Relaxed structures: P63/mmc BN(0001) on R-3 SbI3(0001)

9 cells of BN(0001) on 1 of SbI3(0001), with [1-210] along [1-210]; the film is strained by −1.0% and −1.0% in the plane and −0.5% along its normal. The learned potential PET-MAD placed the film on the substrate, for up to three pairs of terminations. DFT then relaxed up to 6 Å on each side of the interface, with the rest of the substrate held and the rest of the film rigid, and the same atoms of each slab alone.

The interface (54 B, 18 I, 54 N and 6 Sb atoms), relaxed in r2SCAN+rVV10:
132
Lattice="7.4315 0 0 -3.7157 6.4359 0 0 0 50.4" pbc="T T F"
I 1.218 2.159 6.555
I -2.451 4.308 6.554
I 1.245 6.409 6.555
Sb 0.005 0.001 8.336
Sb 0.004 4.295 8.297
I -1.205 2.13 10.081
I 2.479 4.321 10.079
I -1.262 6.42 10.085
I 4.919 0.023 13.42
I 1.276 2.164 13.42
I 4.952 4.249 13.42
Sb 3.716 2.145 15.163
Sb 0 4.291 15.223
I -1.237 2.187 16.966
I 2.44 4.271 16.966
I -1.203 6.413 16.966
I 4.968 0.038 20.307
I 1.238 2.122 20.3
I 4.903 4.316 20.3
Sb 7.42 0.013 22.066
Sb 3.704 2.16 22.094
I 2.46 0.05 23.846
I 6.158 2.144 23.841
I 2.502 4.291 23.848
N 0.931 0.946 27.378
N 3.408 0.947 27.381
N 5.885 0.946 27.395
B -0.308 1.66 27.384
B 2.169 1.661 27.377
B 4.647 1.661 27.381
N -0.308 3.091 27.372
N 2.169 3.091 27.376
N 4.646 3.091 27.37
B -1.547 3.807 27.372
B 0.93 3.806 27.37
B 3.408 3.807 27.377
N -1.546 5.237 27.372
N 0.931 5.237 27.365
N 3.409 5.238 27.387
B -2.785 5.952 27.38
B -0.307 5.952 27.374
B 2.17 5.952 27.383
B 0.91 0.944 30.664
B 3.387 0.945 30.663
B 5.864 0.945 30.663
N -0.328 1.66 30.664
N 2.148 1.659 30.664
N 4.625 1.66 30.664
B -0.329 3.09 30.663
B 2.149 3.09 30.663
B 4.625 3.09 30.663
N -1.568 3.806 30.663
N 0.91 3.805 30.663
N 3.387 3.806 30.664
B -1.568 5.236 30.663
B 0.91 5.236 30.663
B 3.387 5.235 30.663
N -2.806 5.951 30.664
N -0.329 5.95 30.664
N 2.149 5.95 30.664
N 0.909 0.943 33.891
N 3.386 0.943 33.891
N 5.863 0.943 33.891
B -0.33 1.658 33.891
B 2.147 1.658 33.891
B 4.625 1.658 33.891
N -0.33 3.088 33.891
N 2.147 3.088 33.891
N 4.625 3.088 33.891
B -1.568 3.803 33.891
B 0.909 3.803 33.891
B 3.386 3.803 33.891
N -1.568 5.234 33.891
N 0.909 5.234 33.891
N 3.386 5.234 33.891
B -2.807 5.949 33.891
B -0.33 5.949 33.891
B 2.147 5.949 33.891
B 0.909 0.943 37.112
B 3.386 0.943 37.112
B 5.863 0.943 37.112
N -0.33 1.658 37.112
N 2.147 1.658 37.112
N 4.625 1.658 37.112
B -0.33 3.088 37.112
B 2.147 3.088 37.112
B 4.625 3.088 37.112
N -1.568 3.803 37.112
N 0.909 3.803 37.112
N 3.386 3.803 37.112
B -1.568 5.234 37.112
B 0.909 5.234 37.112
B 3.386 5.234 37.112
N -2.807 5.949 37.112
N -0.33 5.949 37.112
N 2.147 5.949 37.112
N 0.911 0.928 40.449
N 3.388 0.928 40.449
N 5.865 0.928 40.449
B -0.328 1.644 40.449
B 2.149 1.644 40.449
B 4.627 1.644 40.449
N -0.328 3.074 40.449
N 2.149 3.074 40.449
N 4.626 3.074 40.449
B -1.566 3.789 40.449
B 0.911 3.789 40.449
B 3.388 3.789 40.449
N -1.567 5.219 40.449
N 0.911 5.219 40.449
N 3.388 5.219 40.449
B -2.805 5.934 40.449
B -0.328 5.934 40.449
B 2.149 5.934 40.449
B 0.914 0.956 43.745
B 3.392 0.956 43.745
B 5.869 0.956 43.745
N -0.324 1.671 43.744
N 2.153 1.671 43.744
N 4.63 1.671 43.744
B -0.324 3.101 43.745
B 2.153 3.101 43.745
B 4.63 3.101 43.745
N -1.563 3.816 43.744
N 0.914 3.816 43.744
N 3.391 3.816 43.744
B -1.563 5.246 43.745
B 0.914 5.246 43.745
B 3.392 5.246 43.745
N -2.802 5.961 43.744
N -0.324 5.961 43.744
N 2.153 5.961 43.744

The strained slab of P63/mmc BN(0001) alone (54 B and 54 N atoms), relaxed in r2SCAN+rVV10:
108
Lattice="7.4315 0 0 -3.7157 6.4359 0 0 0 30.24" pbc="T T F"
N 0.933 0.954 6.874
N 3.411 0.954 6.874
N 5.888 0.954 6.874
B -0.305 1.669 6.873
B 2.172 1.669 6.873
B 4.649 1.669 6.873
N -0.305 3.099 6.874
N 2.172 3.099 6.874
N 4.649 3.099 6.874
B -1.544 3.814 6.873
B 0.933 3.814 6.873
B 3.411 3.814 6.873
N -1.543 5.244 6.874
N 0.934 5.245 6.874
N 3.411 5.244 6.874
B -2.782 5.96 6.873
B -0.305 5.96 6.873
B 2.172 5.959 6.873
B 0.913 0.945 10.184
B 3.39 0.944 10.184
B 5.867 0.944 10.184
N -0.326 1.66 10.184
N 2.151 1.66 10.184
N 4.628 1.66 10.183
B -0.326 3.09 10.184
B 2.152 3.09 10.184
B 4.629 3.09 10.184
N -1.564 3.805 10.184
N 0.913 3.805 10.184
N 3.39 3.805 10.184
B -1.564 5.235 10.184
B 0.913 5.235 10.184
B 3.39 5.235 10.184
N -2.803 5.95 10.184
N -0.326 5.95 10.184
N 2.151 5.95 10.184
N 0.917 0.951 13.514
N 3.394 0.951 13.514
N 5.871 0.951 13.514
B -0.322 1.666 13.514
B 2.155 1.666 13.514
B 4.632 1.666 13.514
N -0.322 3.096 13.514
N 2.155 3.096 13.514
N 4.632 3.096 13.514
B -1.56 3.811 13.514
B 0.917 3.811 13.514
B 3.394 3.811 13.514
N -1.56 5.242 13.514
N 0.917 5.242 13.514
N 3.394 5.242 13.514
B -2.799 5.957 13.514
B -0.322 5.957 13.514
B 2.155 5.957 13.514
B 0.917 0.951 16.734
B 3.394 0.951 16.734
B 5.871 0.951 16.734
N -0.322 1.666 16.734
N 2.155 1.666 16.734
N 4.632 1.666 16.734
B -0.322 3.096 16.734
B 2.155 3.096 16.734
B 4.632 3.096 16.734
N -1.56 3.811 16.734
N 0.917 3.811 16.734
N 3.394 3.811 16.734
B -1.56 5.242 16.734
B 0.917 5.242 16.734
B 3.394 5.242 16.734
N -2.799 5.957 16.734
N -0.322 5.957 16.734
N 2.155 5.957 16.734
N 0.918 0.937 20.072
N 3.396 0.937 20.072
N 5.873 0.937 20.072
B -0.32 1.652 20.071
B 2.157 1.652 20.071
B 4.634 1.652 20.071
N -0.32 3.082 20.072
N 2.157 3.082 20.072
N 4.634 3.082 20.072
B -1.558 3.797 20.071
B 0.919 3.797 20.071
B 3.396 3.797 20.071
N -1.559 5.227 20.072
N 0.919 5.227 20.072
N 3.396 5.227 20.072
B -2.797 5.942 20.071
B -0.32 5.942 20.071
B 2.157 5.942 20.071
B 0.922 0.964 23.367
B 3.399 0.964 23.367
B 5.877 0.964 23.367
N -0.317 1.679 23.366
N 2.161 1.679 23.366
N 4.638 1.679 23.366
B -0.316 3.109 23.367
B 2.161 3.109 23.367
B 4.638 3.109 23.367
N -1.555 3.824 23.366
N 0.922 3.824 23.366
N 3.399 3.824 23.366
B -1.555 5.254 23.367
B 0.922 5.254 23.367
B 3.399 5.254 23.367
N -2.794 5.969 23.366
N -0.317 5.969 23.366
N 2.161 5.969 23.366
